Relaxed structures from a DFT study of Cl on S's site in free-standing monolayer 1T-ZrS2

They can include metastable forms and reference structures, such as a clean host or a free molecule. Learned potentials proposed many of the starting structures, and made any amorphous part.

A slab (ClS71Zr36, net moment 1 μB), relaxed in rev-vdW-DF2:
108
Lattice="21.9866 0 0 -10.9933 19.041 0 0 0 19" pbc="T T F"
S 1.825 1.064 8.002
S 5.51 1.071 8.041
S 16.477 1.071 8.041
S 20.163 1.065 8.004
S 0 4.22 8.009
S 3.717 4.262 7.996
S 18.272 4.262 7.998
S -1.849 7.409 8.044
S 1.85 7.409 8.044
S 0.001 10.579 8.044
S -7.332 16.908 8.04
S -3.662 16.925 8.042
S 3.663 16.925 8.042
S 7.334 16.908 8.039
S 10.994 16.864 7.99
S 9.165 1.066 8.062
S 12.822 1.066 8.062
S 7.337 4.241 8.074
S 10.994 4.241 8.07
S 14.651 4.241 8.074
S 5.509 7.406 8.074
S 9.166 7.406 8.091
S 12.822 7.406 8.092
S 16.479 7.406 8.074
S -3.673 10.576 8.063
S 3.674 10.576 8.062
S 7.337 10.572 8.069
S 10.994 10.572 8.089
S 14.65 10.572 8.069
S -5.501 13.744 8.06
S 5.502 13.744 8.059
S 9.166 13.74 8.07
S 12.822 13.74 8.07
S -1.833 13.751 8.057
S 1.834 13.751 8.057
S 0 16.927 8.057
Zr 10.995 18.912 9.341
Zr 1.945 3.239 9.35
Zr 20.042 3.239 9.353
Zr 5.542 3.166 9.531
Zr 9.173 3.175 9.525
Zr 12.813 3.175 9.524
Zr 16.445 3.166 9.531
Zr -3.683 6.389 9.533
Zr 0 6.351 9.461
Zr 3.683 6.388 9.533
Zr 7.337 6.351 9.542
Zr 14.649 6.352 9.543
Zr -5.504 9.531 9.524
Zr -1.827 9.527 9.5
Zr 1.828 9.527 9.499
Zr 5.505 9.53 9.525
Zr 9.165 9.518 9.548
Zr 12.822 9.519 9.549
Zr -7.324 12.684 9.522
Zr -3.661 12.695 9.511
Zr 0.001 12.697 9.511
Zr 3.663 12.695 9.511
Zr 7.326 12.683 9.521
Zr 10.993 12.684 9.538
Zr -9.135 15.832 9.528
Zr 9.134 15.833 9.527
Zr -5.488 15.867 9.496
Zr -1.829 15.865 9.51
Zr 1.829 15.865 9.509
Zr 5.488 15.867 9.495
Zr -7.324 19.038 9.457
Zr -3.659 19.033 9.498
Zr 0.001 19.038 9.511
Zr 3.662 19.032 9.498
Zr 7.327 19.038 9.458
Zr 10.993 6.351 9.55
Cl 0.003 2.111 10.906
S 3.622 2.129 10.905
S 18.364 2.128 10.906
S -1.823 5.245 10.909
S 1.824 5.244 10.907
S 0.001 8.439 10.943
S -9.196 18.013 10.901
S -5.517 17.994 10.939
S 5.518 17.993 10.939
S 9.196 18.012 10.901
S 7.325 2.105 10.983
S 10.994 2.107 10.977
S 14.662 2.105 10.983
S 5.49 5.284 10.977
S 9.159 5.28 10.993
S 12.828 5.28 10.993
S 16.497 5.284 10.977
S -3.654 8.464 10.983
S 3.655 8.464 10.983
S 7.321 8.465 10.992
S 10.993 8.463 11.01
S 14.666 8.465 10.992
S -5.49 11.641 10.976
S -1.83 11.632 10.961
S 1.831 11.632 10.961
S 5.491 11.641 10.976
S 9.156 11.643 10.99
S 12.831 11.643 10.99
S -7.322 14.818 10.98
S -3.667 14.814 10.96
S 0 14.81 10.97
S 3.669 14.814 10.959
S 7.323 14.818 10.979
S 10.994 14.818 10.971
S -1.837 17.983 10.961
S 1.838 17.983 10.961
